Relaxed crystal structures

CaPd2O4 (I41/a), relaxed in r2SCAN:
{"group": "I4_1/a", "origin": 2, "cell": {"a": 5.777, "c": 10.181}, "sites": [["Ca", "4a", 0, 0.25, 0.125], ["Pd", "8d", 0, 0, 0.5], ["O", "16f", 0.153, 0.0446, 0.3285]]}

Ag2IrO4 (P2/m), relaxed in r2SCAN:
{"group": "P2/m", "cell": {"a": 6.126, "b": 3.123, "c": 6.226, "beta": 98.45}, "sites": [["Ir", "1a", 0, 0, 0], ["Ag", "1e", 0.5, 0.5, 0], ["Ag", "1f", 0, 0.5, 0.5], ["O", "2m", 0.7197, 0, 0.0978], ["O", "2n", 0.0939, 0.5, 0.1928]]}
